Relaxed structures from a DFT study of an O vacancy holding one H in amorphous In-Ga-Zn oxide (In:Ga:Zn = 5:1:6)

They can include metastable forms and reference structures, such as a clean host or a free molecule. Learned potentials proposed many of the starting structures, and made any amorphous part.

A periodic cell (Ga6HIn30O89Zn36, charge +1), relaxed in r2SCAN:
162
Lattice="12.6607 0 0 0 12.6607 0 0 0 12.6607" pbc="T T T"
O 7.936 0.39 0.072
O 10.051 3.808 0.14
Zn 2.404 2.237 0.237
Zn 0.387 7.004 0.176
O 2.177 11.941 0.246
O 5.633 7.041 0.284
O 2.836 4.169 0.549
O 11.217 7.947 0.53
H 4.299 9.947 0.503
O 6.898 3.637 0.641
In 3.763 6.035 0.571
In 2.507 9.79 0.564
In 6.51 11.628 0.624
Zn 5.45 2.418 0.674
O 6.653 9.578 0.913
In 6.846 5.642 1.269
In 11.73 0.135 1.357
O 3.168 7.82 1.505
O 11.901 2.286 1.633
O 8.555 6.985 1.57
Zn 5.015 8.548 1.567
O 11.838 10.546 1.572
Zn 9.791 10.627 1.661
Ga 10.303 3.225 1.888
Zn 8.246 0.845 1.957
O 2.357 1.811 2.119
O 0.589 6.625 2.085
O 4.803 5.183 2.239
Zn 2.392 12.501 2.184
O 9.925 12.505 2.34
Zn 7.614 8.501 2.38
Zn 11.658 7.842 2.478
O 6.521 12.529 2.534
O 5.351 2.502 2.59
O 8.826 2.489 2.638
O 2.273 10.243 2.604
In 3.416 3.604 2.815
O 0.468 12.58 2.882
O 10.766 4.642 2.966
Zn 12.647 5.047 2.964
O 8.615 9.988 3.101
Zn 7.182 3.323 3.181
Zn 9.396 6.002 3.228
O 5.875 7.859 3.169
O 7.508 5.24 3.271
In 2.135 7.722 3.305
In 0.517 2.02 3.419
In 0.302 10.516 3.415
O 1.448 3.92 3.632
Zn 4.927 6.252 3.855
Zn 3.882 10.465 3.891
Zn 7.329 11.316 3.904
O 3.532 12.371 3.879
O 10.432 7.533 3.972
O 0.288 8.468 3.965
In 5.129 1.066 4.069
O 2.992 5.979 4.165
In 10.351 0.137 4.44
O 11.245 2.024 4.457
O 11.103 10.77 4.498
O 3.564 8.709 4.66
O 5.743 10.545 4.716
O 8.341 0.057 4.825
O 3.877 2.745 4.882
O 6.867 2.612 5.015
Zn 10.589 3.803 5.039
Zn 5.822 8.62 5.001
In 9.52 9.255 4.961
O 12.452 5.19 5.12
Zn 7.646 6.095 5.092
Ga 1.694 5.232 5.22
O 1.029 1.22 5.302
O 7.758 8.037 5.294
Zn 2.302 12.408 5.436
O 9.319 5.217 5.477
O 1.293 10.695 5.457
In 11.94 7.131 5.593
Zn 5.383 3.691 5.681
O 5.747 5.637 5.655
Ga 7.551 1.215 5.997
O 5.809 0.441 6.095
Zn 2.305 2.34 6.23
O 1.357 7.119 6.268
In 2.406 9.038 6.352
In 12.095 10.732 6.433
Zn 12.123 1.446 6.548
O 11.163 8.826 6.549
Zn 5.459 11.215 6.537
O 8.646 10.36 6.612
O 10.972 12.493 6.589
O 2.005 4.203 6.705
O 10.92 3.058 6.963
O 3.047 0.683 7.055
O 5.562 8.243 7.05
Zn 7.527 8.881 7.214
O 3.64 10.637 7.151
Ga 5.337 6.447 7.276
Zn 9.436 5.476 7.369
Zn 4.814 1.367 7.525
O 8.377 1.143 7.642
O 5.268 3.308 7.638
O 11.302 6.049 7.701
In 12.584 4.106 7.758
In 9.266 11.862 7.92
O 0.706 2.154 7.96
O 3.76 6.075 8.133
O 8.664 7.461 8.057
Zn 3.368 4.191 8.158
Zn 1.734 6.752 8.203
O 6.198 10.606 8.265
O 0.522 11.008 8.274
O 2.569 8.498 8.428
O 8.475 4.153 8.458
In 10.698 8.109 8.523
In 2.571 11.921 8.53
In 9.829 2.498 8.7
Ga 6.674 3.914 8.747
O 6.262 5.763 8.816
In 4.532 9.367 8.797
O 10.389 10.122 9.129
O 1.114 5.201 9.163
O 4.835 0.65 9.314
O 10.698 0.184 9.353
O 12.654 7.859 9.376
Ga 11.774 11.374 9.453
Zn 1.558 2.056 9.63
O 11.392 3.757 9.734
O 3.158 3.289 9.825
In 6.323 12.02 9.791
In 7.83 6.821 9.857
O 8.314 11.697 9.948
In 11.903 5.871 10.032
Zn 4.543 6.495 9.968
O 5.608 8.112 10.114
In 1.355 9.274 10.065
O 3.146 10.501 10.103
O 2.068 0.315 10.258
O 10.146 6.912 10.339
O 6.464 3.125 10.368
Zn 4.707 2.278 10.477
O 9.381 2.14 10.731
Zn 9.094 9.999 10.69
O 12.636 10.781 10.957
In 1.948 4.559 11.152
O 3.208 6.216 11.23
O 8.175 8.447 11.242
In 9.561 0.137 11.356
O 1.016 2.607 11.518
Zn 3.612 12.29 11.471
O 7.995 5.67 11.633
O 5.41 11.503 11.574
Zn 0.761 12.501 11.607
In 11.591 2.911 11.706
In 8.166 3.553 11.67
O 0.109 5.387 11.868
Zn 6.317 8.582 11.864
O 11.627 0.666 12.012
O 4.187 1.551 12.235
O 1.121 8.713 12.151
O 9.916 10.789 12.301
In 9.495 7.085 12.36
Zn 11.79 9.74 12.441

A periodic cell (Ga6HIn30O89Zn36, charge +1), relaxed in HSE06:
162
Lattice="12.6607 0 0 0 12.6607 0 0 0 12.6607" pbc="T T T"
O 7.966 0.33 0.058
O 10.068 3.695 0.13
Zn 0.4 7.026 0.171
O 2.182 11.946 0.239
Zn 2.394 2.26 0.263
O 5.651 6.983 0.293
H 4.304 9.935 0.441
O 11.211 7.952 0.512
O 6.896 3.644 0.63
O 2.8 4.185 0.599
In 3.768 6.016 0.594
In 2.534 9.803 0.562
In 6.522 11.593 0.607
Zn 5.445 2.425 0.723
O 6.646 9.549 0.881
In 6.848 5.615 1.309
In 11.731 0.134 1.371
O 3.182 7.81 1.512
O 8.552 6.967 1.558
Zn 5.034 8.502 1.559
O 11.839 10.555 1.568
O 11.917 2.251 1.683
Zn 9.795 10.635 1.654
Zn 8.246 0.824 1.935
Ga 10.319 3.188 1.892
O 2.369 1.809 2.145
O 0.589 6.633 2.079
Zn 2.39 12.497 2.187
O 4.792 5.164 2.267
O 9.933 12.502 2.349
Zn 7.616 8.491 2.366
Zn 11.663 7.849 2.452
O 6.517 12.509 2.493
O 5.366 2.496 2.635
O 8.826 2.468 2.618
O 2.28 10.266 2.586
In 3.403 3.602 2.84
O 10.777 4.624 2.937
Zn 0.001 5.038 2.938
O 0.471 12.574 2.883
O 8.608 9.985 3.092
Zn 7.217 3.307 3.237
Zn 9.419 5.987 3.237
O 5.88 7.846 3.184
O 7.524 5.23 3.278
In 2.137 7.718 3.294
In 0.521 2 3.441
In 0.307 10.525 3.406
O 1.439 3.9 3.65
Zn 4.897 6.256 3.873
O 10.439 7.555 3.95
O 0.302 8.486 3.931
Zn 3.876 10.464 3.898
Zn 7.315 11.327 3.881
O 3.528 12.373 3.903
In 5.084 1.083 4.097
O 2.961 5.981 4.168
In 10.332 0.135 4.445
O 11.244 2.005 4.487
O 11.099 10.775 4.489
O 3.539 8.708 4.653
O 5.738 10.553 4.717
O 8.328 0.062 4.824
O 3.877 2.763 4.901
In 9.522 9.265 4.945
Zn 10.614 3.811 5.032
Zn 5.85 8.636 5.001
O 6.901 2.658 5.074
O 12.444 5.237 5.073
Zn 7.633 6.091 5.091
Ga 1.672 5.23 5.223
O 1.025 1.213 5.317
O 7.784 8.038 5.283
O 9.326 5.223 5.444
In 11.971 7.177 5.528
O 1.271 10.691 5.451
Zn 2.297 12.402 5.462
Zn 5.387 3.704 5.714
O 5.738 5.661 5.676
Ga 7.546 1.219 6
O 5.792 0.475 6.086
Zn 2.285 2.343 6.247
O 1.346 7.139 6.258
In 2.393 9.044 6.34
In 12.08 10.737 6.416
O 11.182 8.82 6.529
Zn 5.434 11.24 6.528
Zn 12.103 1.449 6.554
O 8.668 10.348 6.624
O 10.958 12.484 6.584
O 1.974 4.21 6.712
O 10.909 3.079 6.981
O 5.595 8.266 7.05
O 3.038 0.695 7.09
O 3.599 10.659 7.118
Zn 7.572 8.839 7.199
Zn 9.482 5.473 7.327
Ga 5.343 6.481 7.3
O 8.393 1.139 7.631
Zn 4.809 1.383 7.555
O 5.256 3.341 7.664
O 11.333 6.025 7.728
In 12.576 4.094 7.799
In 9.263 11.859 7.924
O 0.686 2.156 7.974
O 8.721 7.429 8.037
O 3.767 6.104 8.143
Zn 3.333 4.237 8.183
Zn 1.688 6.78 8.201
O 0.495 11.015 8.247
O 6.141 10.665 8.265
O 2.562 8.518 8.405
O 8.461 4.2 8.458
In 10.747 8.089 8.498
In 2.515 11.911 8.518
In 9.781 2.533 8.686
Ga 6.655 3.961 8.76
O 6.282 5.816 8.835
In 4.506 9.41 8.776
O 10.389 10.07 9.124
O 1.12 5.196 9.171
O 4.895 0.715 9.346
O 10.688 0.125 9.364
O 0.03 7.85 9.368
Ga 11.759 11.321 9.444
Zn 1.579 2.068 9.635
O 11.371 3.756 9.743
O 3.148 3.312 9.843
In 7.97 6.709 9.826
In 6.314 12.026 9.806
O 8.299 11.668 9.932
In 11.916 5.864 10.04
Zn 4.511 6.543 9.982
O 5.47 8.189 10.139
In 1.376 9.263 10.076
O 3.115 10.524 10.065
O 2.062 0.32 10.245
O 10.191 6.934 10.344
O 6.475 3.182 10.381
Zn 4.722 2.327 10.498
O 9.354 2.108 10.694
Zn 9.073 9.962 10.668
O 12.644 10.757 10.938
In 1.937 4.561 11.176
O 8.154 8.384 11.182
In 9.562 0.103 11.328
O 3.218 6.178 11.268
O 1.001 2.619 11.529
Zn 3.611 12.35 11.473
O 8.094 5.627 11.612
O 5.399 11.557 11.585
Zn 0.764 12.472 11.591
In 11.579 2.852 11.662
In 8.178 3.523 11.683
Zn 6.308 8.521 11.833
O 0.122 5.417 11.861
O 11.622 0.641 12.025
O 1.157 8.728 12.153
O 4.18 1.603 12.251
O 9.908 10.753 12.277
In 9.488 7.104 12.358
Zn 11.782 9.75 12.435

A periodic cell (Ga6HIn30O89Zn36, net moment 1 μB), relaxed in r2SCAN:
162
Lattice="12.6607 0 0 0 12.6607 0 0 0 12.6607" pbc="T T T"
O 7.68 0.256 0.052
O 10.043 3.774 0.111
Zn 0.392 6.984 0.139
Zn 2.522 2.256 0.224
O 5.593 7.181 0.316
O 11.241 7.837 0.351
O 2.898 4.213 0.535
Zn 5.525 2.456 0.641
In 3.748 6.165 0.55
O 3.745 11.5 0.599
O 6.925 3.711 0.667
In 6.04 11.646 0.691
O 1.123 11.999 0.717
In 2.199 9.975 0.851
O 6.575 9.64 0.961
In 11.865 0.176 1.295
In 6.807 5.729 1.26
O 8.543 7.032 1.529
O 3.131 8.02 1.483
O 11.963 2.337 1.552
Zn 9.801 10.595 1.654
Zn 5.018 8.624 1.769
O 11.749 10.015 1.763
Zn 8.22 0.719 1.866
Ga 10.306 3.189 1.883
Zn 2.767 12.616 1.915
O 2.335 1.804 2.117
O 0.605 6.661 2.069
O 4.772 5.268 2.217
O 9.985 12.478 2.176
Zn 7.612 8.563 2.293
H 4.422 10.128 2.269
Zn 11.676 8.029 2.374
O 8.808 2.391 2.508
O 5.311 2.536 2.557
O 6.461 12.54 2.612
In 3.43 3.646 2.799
O 10.755 4.668 2.87
Zn 12.625 5.072 2.93
Zn 7.227 3.308 3.085
Zn 9.434 6.052 3.105
O 8.621 9.979 3.105
O 7.565 5.224 3.237
O 5.978 7.765 3.248
O 12.618 12.588 3.243
In 2.156 7.609 3.31
In 0.517 2.034 3.433
In 0.271 10.515 3.466
O 1.463 3.94 3.594
Zn 4.228 10.459 3.819
O 3.522 12.306 3.82
Zn 4.989 6.202 3.902
O 10.495 7.54 3.89
Zn 7.42 11.343 3.909
In 5.154 1.059 4.035
O 0.402 8.473 4.032
O 3.043 5.933 4.222
In 10.542 0.132 4.303
O 11.219 2.141 4.337
O 3.48 8.797 4.548
O 11.078 10.661 4.541
O 8.504 0.065 4.754
O 5.922 10.495 4.824
O 6.904 2.563 4.926
O 3.913 2.723 4.874
In 9.537 9.215 4.945
Zn 5.994 8.571 5.027
Zn 10.639 3.816 5.09
O 12.451 5.185 5.064
Zn 7.737 6.034 5.067
Ga 1.687 5.209 5.249
O 1.067 1.269 5.326
O 7.865 7.965 5.372
Zn 2.307 12.412 5.367
O 9.398 5.21 5.545
In 11.969 7.13 5.515
O 1.296 10.713 5.462
Zn 5.455 3.622 5.68
O 5.817 5.564 5.653
Ga 7.64 1.184 5.909
O 5.876 0.422 6.065
Zn 2.404 2.318 6.224
O 1.379 7.053 6.262
In 2.422 9.02 6.298
In 12.087 10.671 6.448
O 11.051 12.484 6.509
O 11.201 8.742 6.578
O 8.71 10.351 6.604
Zn 5.506 11.215 6.564
Zn 12.217 1.369 6.651
O 1.989 4.151 6.721
O 3.114 0.639 7.041
O 11.004 2.962 7.007
O 5.554 8.183 7
O 3.685 10.604 7.143
Ga 5.352 6.391 7.247
Zn 7.572 8.908 7.26
Zn 9.454 5.445 7.445
Zn 4.896 1.291 7.549
O 8.399 1.117 7.584
O 5.3 3.244 7.635
O 11.331 5.949 7.797
In 12.621 4.008 7.854
In 9.342 11.878 7.852
O 0.79 2.062 8.051
O 3.765 6.031 8.108
O 8.656 7.462 8.1
Zn 3.391 4.146 8.158
Zn 1.702 6.733 8.21
O 6.279 10.496 8.226
O 0.538 11.006 8.265
O 8.497 4.069 8.449
O 2.564 8.478 8.383
In 10.719 8.049 8.543
In 2.549 11.877 8.482
In 9.857 2.413 8.737
In 4.557 9.306 8.742
Ga 6.699 3.882 8.751
O 6.272 5.724 8.78
O 10.452 10.085 9.112
O 1.147 5.156 9.196
O 10.745 0.208 9.259
O 4.94 0.56 9.352
O 0.035 7.796 9.407
Ga 11.779 11.379 9.45
Zn 1.672 1.98 9.696
O 3.223 3.251 9.838
O 11.407 3.67 9.809
In 6.449 11.915 9.756
Zn 4.543 6.455 9.935
In 7.706 6.915 9.873
O 8.435 11.684 9.904
O 3.164 10.44 10.042
In 11.89 5.81 10.06
O 5.639 8.056 10.079
In 1.373 9.233 10.087
O 2.18 0.213 10.333
O 10.136 6.871 10.313
O 6.42 3.197 10.405
Zn 4.76 2.202 10.496
O 9.168 2.061 10.685
Zn 9.17 9.996 10.684
O 12.654 10.765 10.937
In 2.001 4.54 11.149
O 3.197 6.248 11.205
O 8.15 8.511 11.249
Zn 3.746 11.95 11.32
In 9.459 0.147 11.446
O 5.599 10.999 11.378
O 1.107 2.551 11.545
Zn 0.714 12.551 11.54
O 7.935 5.707 11.611
In 8.168 3.595 11.659
In 11.696 2.933 11.812
Zn 6.245 8.845 11.825
O 11.528 0.726 11.945
O 0.144 5.309 11.885
O 1.172 8.739 12.175
O 4.278 1.503 12.264
In 9.457 7.088 12.303
O 10 10.796 12.303
Zn 11.795 9.711 12.434

A periodic cell (Ga6HIn30O89Zn36, net moment 1 μB), relaxed in HSE06:
162
Lattice="12.6607 0 0 0 12.6607 0 0 0 12.6607" pbc="T T T"
O 7.708 0.209 0.054
O 10.056 3.724 0.094
Zn 0.386 7.004 0.14
Zn 2.519 2.276 0.231
O 5.607 7.135 0.331
O 11.225 7.847 0.348
O 6.924 3.753 0.637
O 2.882 4.226 0.559
In 3.76 6.148 0.566
O 3.734 11.494 0.595
Zn 5.52 2.499 0.664
In 6.051 11.633 0.683
O 1.112 11.995 0.725
In 2.21 9.975 0.854
O 6.547 9.625 0.953
In 11.872 0.186 1.304
In 6.794 5.719 1.322
O 8.533 7.014 1.508
O 3.131 8 1.478
O 11.967 2.32 1.578
Zn 9.812 10.608 1.65
Zn 5.007 8.613 1.789
O 11.752 10.024 1.763
Zn 8.231 0.711 1.857
Ga 10.314 3.182 1.871
Zn 2.762 12.615 1.919
O 2.333 1.804 2.126
O 0.597 6.675 2.07
O 4.754 5.252 2.248
O 10.003 12.481 2.186
Zn 7.608 8.555 2.273
H 4.384 10.137 2.257
Zn 11.672 8.042 2.352
O 8.807 2.394 2.478
O 5.321 2.541 2.578
O 6.45 12.536 2.596
In 3.419 3.628 2.812
O 10.764 4.662 2.845
Zn 12.637 5.07 2.918
Zn 7.257 3.3 3.13
Zn 9.451 6.046 3.093
O 8.614 9.972 3.092
O 12.617 12.588 3.249
O 7.585 5.22 3.252
In 2.149 7.622 3.296
O 5.974 7.751 3.256
In 0.51 2.03 3.445
In 0.252 10.529 3.466
O 1.459 3.928 3.608
Zn 4.223 10.46 3.825
O 3.527 12.314 3.828
Zn 4.948 6.206 3.925
O 10.489 7.56 3.874
Zn 7.413 11.346 3.893
In 5.148 1.061 4.034
O 0.406 8.497 4.003
O 3.003 5.958 4.23
In 10.541 0.134 4.31
O 11.22 2.133 4.36
O 3.454 8.803 4.544
O 11.069 10.663 4.545
O 8.504 0.065 4.744
O 5.923 10.493 4.821
O 3.918 2.722 4.873
In 9.531 9.225 4.933
O 6.914 2.564 4.951
O 12.448 5.237 5.037
Zn 6.022 8.577 5.025
Zn 10.65 3.82 5.106
Zn 7.735 6.028 5.081
O 1.065 1.267 5.328
Ga 1.667 5.221 5.261
In 11.998 7.186 5.443
O 7.883 7.966 5.37
Zn 2.302 12.409 5.375
O 1.282 10.706 5.462
O 9.396 5.204 5.552
Zn 5.458 3.616 5.7
O 5.805 5.569 5.658
Ga 7.637 1.167 5.908
O 5.867 0.427 6.056
Zn 2.402 2.323 6.208
O 1.364 7.084 6.261
In 2.425 9.026 6.297
In 12.082 10.665 6.441
O 11.056 12.471 6.509
O 11.216 8.733 6.569
O 8.727 10.347 6.608
Zn 5.499 11.216 6.559
Zn 12.217 1.367 6.662
O 1.966 4.15 6.72
O 11.007 2.96 7.029
O 5.572 8.184 7
O 3.1 0.641 7.06
O 3.672 10.611 7.135
Ga 5.35 6.397 7.253
Zn 7.599 8.891 7.255
Zn 9.474 5.426 7.451
O 8.414 1.095 7.569
Zn 4.887 1.294 7.557
O 5.289 3.251 7.645
In 12.614 3.986 7.902
O 11.335 5.916 7.859
In 9.35 11.871 7.854
O 0.78 2.06 8.075
O 3.769 6.045 8.113
O 8.678 7.456 8.113
Zn 3.348 4.177 8.181
Zn 1.645 6.765 8.215
O 6.26 10.507 8.229
O 0.532 11.013 8.248
O 8.482 4.046 8.422
O 2.581 8.488 8.374
In 10.749 8.033 8.532
In 2.532 11.867 8.478
In 9.831 2.411 8.73
In 4.557 9.313 8.728
Ga 6.69 3.892 8.752
O 6.283 5.734 8.768
O 10.46 10.06 9.101
O 1.153 5.149 9.201
O 10.741 0.179 9.263
O 4.977 0.58 9.359
O 0.079 7.795 9.378
Ga 11.777 11.353 9.438
Zn 1.693 1.978 9.709
O 11.393 3.665 9.821
In 6.449 11.909 9.754
O 3.218 3.263 9.856
Zn 4.525 6.47 9.934
In 7.706 6.919 9.857
O 8.429 11.674 9.891
O 3.164 10.441 10.021
In 11.89 5.806 10.066
O 5.625 8.063 10.073
In 1.39 9.231 10.089
O 2.174 0.2 10.329
O 10.2 6.938 10.328
O 6.428 3.217 10.406
Zn 4.771 2.216 10.504
O 9.154 2.047 10.672
Zn 9.172 9.986 10.671
O 0 10.75 10.917
In 1.993 4.547 11.163
O 3.214 6.223 11.232
O 8.142 8.501 11.237
Zn 3.749 11.946 11.311
In 9.459 0.134 11.427
O 5.593 11.036 11.379
O 8.012 5.697 11.535
Zn 0.709 12.524 11.542
O 1.095 2.567 11.552
In 8.176 3.601 11.647
In 11.685 2.894 11.784
Zn 6.245 8.797 11.834
O 0.158 5.342 11.871
O 11.519 0.714 11.954
O 1.193 8.756 12.172
O 4.282 1.545 12.279
In 9.452 7.095 12.287
O 10.003 10.793 12.285
Zn 11.792 9.718 12.431

A periodic cell (Ga6HIn30O89Zn36, charge -1), relaxed in r2SCAN:
162
Lattice="12.6607 0 0 0 12.6607 0 0 0 12.6607" pbc="T T T"
O 7.636 0.252 0.048
O 10.031 3.781 0.101
Zn 0.399 7.001 0.144
Zn 2.511 2.236 0.238
O 5.61 7.158 0.298
O 11.239 7.835 0.331
O 2.897 4.205 0.539
Zn 5.523 2.461 0.647
In 3.763 6.149 0.555
O 3.733 11.489 0.626
O 6.92 3.721 0.659
In 5.997 11.63 0.706
O 1.104 12.149 0.669
O 6.595 9.631 0.942
In 2.101 9.978 1.066
In 11.854 0.203 1.278
In 6.808 5.73 1.276
O 11.96 2.365 1.538
O 8.544 7.034 1.521
O 3.168 7.949 1.513
Zn 9.786 10.604 1.649
Zn 5.014 8.622 1.769
O 11.689 10.011 1.758
Zn 8.201 0.717 1.859
Ga 10.296 3.199 1.876
Zn 2.732 12.609 1.918
O 2.347 1.813 2.143
O 0.577 6.678 2.079
O 4.784 5.249 2.231
O 9.972 12.494 2.151
Zn 7.614 8.569 2.284
H 4.555 10.15 2.301
Zn 11.666 8.051 2.376
O 8.797 2.395 2.485
O 5.324 2.534 2.565
O 6.459 12.537 2.619
In 3.428 3.644 2.81
O 10.753 4.672 2.868
Zn 12.623 5.078 2.939
Zn 7.227 3.307 3.089
Zn 9.438 6.059 3.093
O 8.611 9.987 3.107
O 7.584 5.22 3.237
O 5.994 7.749 3.24
O 12.595 12.601 3.236
In 2.145 7.622 3.315
In 0.509 2.033 3.433
In 0.38 10.503 3.387
O 1.453 3.941 3.602
Zn 4.224 10.454 3.829
O 3.529 12.305 3.829
Zn 4.967 6.216 3.902
O 10.484 7.54 3.884
Zn 7.415 11.344 3.92
In 5.151 1.051 4.032
O 0.398 8.446 4.095
O 3.031 5.931 4.223
In 10.566 0.109 4.28
O 11.207 2.145 4.33
O 11.125 10.637 4.5
O 3.515 8.775 4.569
O 8.52 0.066 4.74
O 5.929 10.494 4.844
O 6.921 2.575 4.933
O 3.918 2.724 4.876
In 9.552 9.225 4.929
Zn 5.989 8.57 5.015
Zn 10.634 3.814 5.094
O 12.444 5.182 5.082
Zn 7.743 6.042 5.061
O 1.064 1.266 5.328
Ga 1.682 5.218 5.266
O 7.87 7.972 5.364
Zn 2.308 12.41 5.365
In 11.979 7.139 5.505
O 1.33 10.703 5.463
O 9.391 5.202 5.559
O 5.816 5.568 5.645
Zn 5.463 3.624 5.675
Ga 7.656 1.184 5.896
O 5.888 0.424 6.056
Zn 2.405 2.314 6.22
O 1.389 7.032 6.29
In 2.429 9.007 6.304
In 12.109 10.662 6.4
O 11.055 12.469 6.481
O 11.202 8.739 6.582
O 8.713 10.354 6.588
Zn 5.517 11.218 6.577
Zn 12.211 1.358 6.654
O 1.991 4.142 6.726
O 3.121 0.639 7.039
O 11.004 2.956 7.01
O 5.565 8.182 7.002
Ga 5.354 6.391 7.243
Zn 7.584 8.903 7.242
O 3.697 10.598 7.15
Zn 4.906 1.291 7.54
Zn 9.456 5.447 7.455
O 8.409 1.115 7.57
O 5.303 3.248 7.627
O 11.336 5.94 7.816
In 9.349 11.876 7.84
In 12.619 4.006 7.857
O 0.783 2.059 8.053
O 3.772 6.027 8.109
O 8.666 7.46 8.091
Zn 3.396 4.143 8.157
Zn 1.7 6.736 8.236
O 6.288 10.495 8.237
O 0.531 11.017 8.237
O 2.569 8.476 8.397
O 8.497 4.063 8.451
In 10.735 8.049 8.545
In 2.541 11.865 8.469
In 9.858 2.402 8.739
Ga 6.699 3.881 8.749
In 4.564 9.303 8.742
O 6.281 5.725 8.767
O 10.448 10.082 9.106
O 10.752 0.208 9.228
O 1.147 5.147 9.206
O 4.969 0.579 9.338
O 0.05 7.794 9.428
Ga 11.782 11.373 9.43
Zn 1.685 1.975 9.688
O 3.226 3.248 9.836
O 11.401 3.667 9.818
In 6.442 11.911 9.777
Zn 4.551 6.446 9.936
In 7.709 6.92 9.861
O 8.434 11.692 9.895
O 3.163 10.434 10.032
In 11.893 5.806 10.071
O 5.643 8.048 10.074
In 1.391 9.22 10.145
O 2.186 0.205 10.312
O 10.142 6.874 10.304
O 6.396 3.224 10.409
Zn 4.758 2.186 10.505
O 9.113 2.049 10.663
Zn 9.171 10.004 10.676
O 12.651 10.77 10.926
In 2.007 4.53 11.158
O 3.205 6.237 11.204
O 8.153 8.513 11.234
O 5.579 10.979 11.379
Zn 3.691 11.872 11.359
In 9.43 0.153 11.456
O 1.111 2.546 11.542
Zn 0.688 12.586 11.502
In 8.158 3.603 11.648
O 7.947 5.71 11.591
In 11.704 2.947 11.825
Zn 6.247 8.835 11.822
O 11.483 0.756 11.924
O 0.152 5.311 11.895
O 1.183 8.766 12.226
O 4.274 1.514 12.276
In 9.456 7.092 12.293
O 9.987 10.813 12.288
Zn 11.796 9.724 12.441

A periodic cell (Ga6HIn30O89Zn36, charge -1), relaxed in HSE06:
162
Lattice="12.6607 0 0 0 12.6607 0 0 0 12.6607" pbc="T T T"
O 7.661 0.204 0.052
O 10.044 3.741 0.085
Zn 0.39 7.023 0.149
Zn 2.506 2.256 0.247
O 5.62 7.113 0.313
O 11.221 7.846 0.336
O 6.917 3.77 0.628
O 2.877 4.219 0.567
In 3.771 6.131 0.571
O 3.725 11.487 0.622
Zn 5.516 2.513 0.674
In 6 11.619 0.699
O 1.092 12.158 0.673
O 6.559 9.617 0.937
In 2.105 9.98 1.075
In 11.86 0.214 1.286
In 6.791 5.723 1.344
O 8.533 7.017 1.5
O 3.168 7.926 1.515
O 11.961 2.349 1.559
Zn 9.8 10.617 1.645
Zn 5.001 8.608 1.789
O 11.696 10.025 1.754
Zn 8.209 0.708 1.851
Ga 10.303 3.194 1.863
Zn 2.728 12.608 1.919
O 0.57 6.688 2.081
O 2.346 1.814 2.154
O 9.987 12.498 2.159
O 4.764 5.232 2.263
Zn 7.608 8.562 2.264
H 4.521 10.159 2.284
Zn 11.666 8.067 2.362
O 8.793 2.399 2.451
O 5.338 2.542 2.591
O 6.447 12.534 2.605
In 3.416 3.627 2.828
O 10.76 4.667 2.844
Zn 12.635 5.075 2.929
Zn 7.257 3.299 3.138
Zn 9.454 6.056 3.076
O 8.604 9.98 3.092
O 5.99 7.732 3.246
O 12.591 12.601 3.243
O 7.605 5.216 3.255
In 2.134 7.632 3.305
In 0.501 2.028 3.446
In 0.382 10.516 3.375
O 1.448 3.927 3.617
Zn 4.214 10.45 3.831
O 3.534 12.311 3.838
Zn 4.924 6.22 3.927
O 10.477 7.557 3.87
Zn 7.408 11.346 3.902
In 5.144 1.049 4.029
O 0.398 8.467 4.068
O 2.989 5.951 4.232
In 10.567 0.107 4.284
O 11.208 2.136 4.35
O 11.121 10.636 4.496
O 3.494 8.773 4.567
O 8.521 0.066 4.727
O 5.927 10.492 4.837
O 3.926 2.721 4.877
In 9.549 9.236 4.913
O 6.94 2.581 4.964
Zn 6.017 8.574 5.013
Zn 10.648 3.817 5.11
O 12.438 5.226 5.056
Zn 7.745 6.035 5.077
O 1.063 1.262 5.332
Ga 1.66 5.231 5.284
In 11.994 7.181 5.448
O 7.889 7.974 5.359
Zn 2.306 12.406 5.374
O 1.322 10.695 5.462
O 9.396 5.2 5.569
O 5.805 5.574 5.649
Zn 5.468 3.618 5.694
Ga 7.655 1.167 5.894
O 5.881 0.43 6.045
Zn 2.404 2.318 6.204
O 1.371 7.056 6.287
In 2.43 9.011 6.302
In 12.107 10.655 6.384
O 11.061 12.455 6.477
O 11.218 8.732 6.575
O 8.73 10.35 6.589
Zn 5.508 11.22 6.568
Zn 12.212 1.353 6.667
O 1.97 4.139 6.727
O 11.009 2.952 7.034
O 5.585 8.181 7.001
O 3.11 0.641 7.059
O 3.684 10.605 7.142
Ga 5.355 6.395 7.248
Zn 7.612 8.885 7.233
Zn 4.9 1.293 7.548
Zn 9.479 5.425 7.464
O 8.424 1.09 7.556
O 5.293 3.256 7.638
In 9.358 11.867 7.838
In 12.612 3.98 7.91
O 11.342 5.912 7.872
O 0.773 2.052 8.081
O 3.778 6.039 8.114
O 8.688 7.456 8.105
Zn 3.357 4.171 8.18
Zn 1.645 6.766 8.238
O 6.267 10.507 8.236
O 0.524 11.027 8.214
O 8.486 4.035 8.424
O 2.586 8.483 8.382
In 10.764 8.037 8.535
In 2.522 11.854 8.463
In 9.834 2.394 8.734
Ga 6.692 3.89 8.75
In 4.564 9.307 8.723
O 6.295 5.733 8.754
O 10.455 10.062 9.094
O 10.749 0.184 9.223
O 1.153 5.141 9.211
O 5.012 0.601 9.346
O 0.094 7.797 9.4
Ga 11.78 11.352 9.413
Zn 1.709 1.973 9.704
O 11.386 3.665 9.83
In 7.704 6.93 9.845
In 6.442 11.903 9.774
O 3.223 3.26 9.855
Zn 4.53 6.461 9.936
O 8.428 11.684 9.883
O 3.161 10.43 10.011
In 11.895 5.806 10.078
O 5.629 8.054 10.067
In 1.406 9.218 10.15
O 2.182 0.189 10.306
O 10.209 6.947 10.32
O 6.41 3.241 10.409
Zn 4.771 2.201 10.515
O 9.11 2.039 10.66
Zn 9.173 9.995 10.664
O 12.657 10.759 10.902
In 1.997 4.538 11.173
O 3.22 6.213 11.231
O 8.144 8.506 11.223
Zn 3.691 11.856 11.349
In 9.426 0.14 11.442
O 5.575 11.009 11.379
O 1.096 2.562 11.549
O 8.027 5.702 11.507
Zn 0.683 12.562 11.503
In 8.167 3.611 11.639
In 11.687 2.906 11.797
Zn 6.244 8.793 11.831
O 11.47 0.743 11.931
O 0.167 5.348 11.882
O 1.199 8.787 12.225
O 4.278 1.564 12.294
In 9.451 7.1 12.277
O 9.989 10.808 12.271
Zn 11.793 9.73 12.436
